Relaxed structures from a DFT study of Sc on Sn's site in SnO2 (P42/mnm)

They can include metastable forms, forms that only their symmetry keeps from distorting, and reference structures, such as a clean host or a free molecule. Many lattices were held, and may come from another functional. Learned potentials proposed many of the starting structures, and made any amorphous part.

A supercell with the defect (80 O, 1 Sc and 39 Sn atoms, charge -1), relaxed in r2SCAN:
120
Lattice="9.5191 -4.7596 -6.4013 -4.7596 -9.5191 6.4013 -9.5191 4.7596 -6.4013" pbc="T T T"
O 0.935 -0.936 -11.167
O 1.465 -3.323 -9.592
O -1.465 -1.458 -9.597
Sn 0 0 -9.62
O -3.324 1.467 -9.592
O -3.83 -5.675 -8.006
O -0.925 -3.829 -8.003
O 3.828 -3.835 -7.997
Sn -2.386 -2.377 -8.005
Sn 2.377 -2.376 -8.002
O -3.846 -0.921 -7.998
O 0.924 -0.924 -7.999
O -5.7 0.931 -8.002
O -3.278 -8.041 -6.402
O -1.436 -6.198 -6.401
O 3.305 -6.214 -6.401
Sn -4.759 -4.766 -6.401
Sn 0.001 -4.753 -6.401
Sn 4.765 -4.757 -6.401
O -3.308 -3.303 -6.401
O 1.455 -3.302 -6.401
O 6.208 -3.298 -6.401
O -6.219 -1.452 -6.401
O -1.461 -1.454 -6.401
Sn -4.773 0.012 -6.401
Sn 0 0 -6.401
O -8.061 1.448 -6.401
O -3.309 1.457 -6.401
O -5.694 -8.582 -4.766
O -0.913 -8.596 -4.794
O 3.831 -8.596 -4.802
Sn -7.12 -7.157 -4.796
Sn -2.382 -7.146 -4.813
Sn 2.38 -7.139 -4.802
Sn 7.141 -7.133 -4.813
O -3.831 -5.675 -4.796
O 0.929 -5.683 -4.802
O 5.672 -5.683 -4.794
O -5.681 -3.829 -4.802
O -0.925 -3.828 -4.8
O 3.828 -3.835 -4.806
Sn -7.139 -2.38 -4.801
Sn -2.386 -2.377 -4.798
Sn 2.377 -2.376 -4.801
O -8.598 -0.93 -4.801
O -3.846 -0.921 -4.804
O 0.924 -0.924 -4.804
O -5.7 0.931 -4.801
Sn -7.158 2.398 -4.796
O -1.435 -10.987 -3.191
Sn 0.01 -9.529 -3.199
Sn 4.761 -9.518 -3.203
O -3.295 -8.061 -3.196
O 1.458 -8.065 -3.2
O 6.211 -8.062 -3.207
O -6.224 -6.197 -3.191
O -1.451 -6.217 -3.208
O 3.302 -6.213 -3.2
Sn -9.509 -4.769 -3.203
Sn -4.759 -4.759 -3.199
Sn -0.001 -4.76 -3.203
Sn 4.75 -4.75 -3.199
O -8.061 -3.306 -3.201
O -3.309 -3.303 -3.194
O 1.465 -3.323 -3.21
O -10.97 -1.457 -3.194
O -6.218 -1.454 -3.201
O -1.465 -1.458 -3.205
Sn -9.52 -0.001 -3.198
Sn -4.77 0.01 -3.203
Sn 0 0 -3.183
O -3.325 1.468 -3.21
Sn 2.399 -11.917 -1.605
O 0.94 -10.45 -1.6
O -5.683 -8.595 -1.598
O -0.913 -8.598 -1.597
O 3.838 -8.589 -1.6
Sn -7.137 -7.144 -1.601
Sn -2.373 -7.142 -1.604
Sn 2.38 -7.139 -1.6
O -8.588 -5.684 -1.595
O -3.835 -5.69 -1.601
O 0.921 -5.69 -1.6
O -10.432 -3.836 -1.607
O -5.688 -3.836 -1.6
O -0.929 -3.844 -1.605
Sn -11.901 -2.386 -1.589
Sn -7.139 -2.38 -1.599
Sn -2.378 -2.373 -1.589
Sn 2.361 -2.362 -1.605
O -8.59 -0.923 -1.599
O -3.847 -0.924 -1.607
O 0.935 -0.937 -1.636
O -1.45 -10.976 0
O 3.302 -10.967 0
Sn 0.014 -9.531 0
O -3.298 -8.065 0
O 1.46 -8.067 0
O -10.967 -6.221 0
O -6.214 -6.217 0
O -1.452 -6.216 0
Sn -9.524 -4.762 0
Sn -4.761 -4.766 0
Sn 0 -4.753 0
O -8.065 -3.305 0
O -3.324 -3.321 0
O -1.482 -1.478 0
Sc 0 0 0
O 0.941 -10.45 1.6
O -5.683 -8.595 1.597
O -0.913 -8.598 1.597
Sn -7.137 -7.143 1.601
Sn -2.373 -7.142 1.604
O -8.588 -5.684 1.595
O -3.834 -5.69 1.601
O -0.929 -3.844 1.605
O -1.435 -10.986 3.191
O -3.295 -8.061 3.196
O -6.224 -6.197 3.191
O -5.694 -8.583 4.765
